Crystal record: Sn2SbAsSTe4 (C2/m)

This crystal was modelled from Sn2Sb2STe4 (P-3m1; itself a constructed crystal) by replacing 50% of the Sb by As in an ordered pattern.

How was it computed?
We optimised the atoms and lattice with plane-wave rev-vdW-DF2 in VASP, keeping the symmetry. We then ran the hybrid HSE06 (VASP) and the hybrid PBEsol0 (VASP) on the result.

Computing times, on virtual CPUs of a shared Intel Xeon server
Method | k-points | One run
rev-vdW-DF2 (VASP) | 5×5×5 | 5.4 min on 16 CPUs
r2SCAN+rVV10 (VASP) | 5×5×5 | 11 min on 16 CPUs
PBEsol0 (VASP) | 3×3×3 | 25 min on 16 CPUs
HSE06 (VASP) | 3×3×3 | 26 min on 16 CPUs
One run is the wall time to compute the 18-atom cell from scratch, at fixed geometry with those k-points, plus any analysis of its bands, orbitals and charges, which differs between methods.

Spin-orbit coupling is left out of the properties listed below, though the crystal holds Sb and Te. The formation energy's elemental references include the S8 molecule. PBEsol0 is a global hybrid on PBEsol.

Where are the atoms?
The crystal is monoclinic (C2/m). Its primitive cell in fractional coordinates:
a, b, c = 4.245, 7.369, 17.527 Å; α, β, γ = 102.02°, 83.05°, 90°
S 0 0 0
S 0.5 0.5 0
Sn 0.0494 0.285 0.9013
Sn 0.5453 0.7862 0.9094
Sn 0.9506 0.715 0.0987
Sn 0.4547 0.2138 0.0906
As 0.1636 0.8423 0.6729
As 0.8364 0.1577 0.3271
Sb 0.6593 0.3399 0.6813
Sb 0.3407 0.6601 0.3187
Te 0.2094 0.1119 0.5813
Te 0.7088 0.6411 0.5825
Te 0.7906 0.8881 0.4187
Te 0.2912 0.3589 0.4175
Te 0.3943 0.9477 0.2114
Te 0.8965 0.4261 0.207
Te 0.6057 0.0523 0.7886
Te 0.1035 0.5739 0.793

What is known of its stability?
Its rev-vdW-DF2 energy of mixing from Sn2Sb2STe4 and Sn2As2STe4 in the P-3m1 structure is +5 meV/atom.

What does the calculation predict?
Property | Method and value
Band gap (eV) | rev-vdW-DF2 gives 0.00, HSE06 gives 0.24, PBEsol0 gives 0.54
Formation energy (eV/atom) | rev-vdW-DF2 gives −0.217
Volume per atom (Å³) | rev-vdW-DF2 gives 29.56

It has no band gap in rev-vdW-DF2.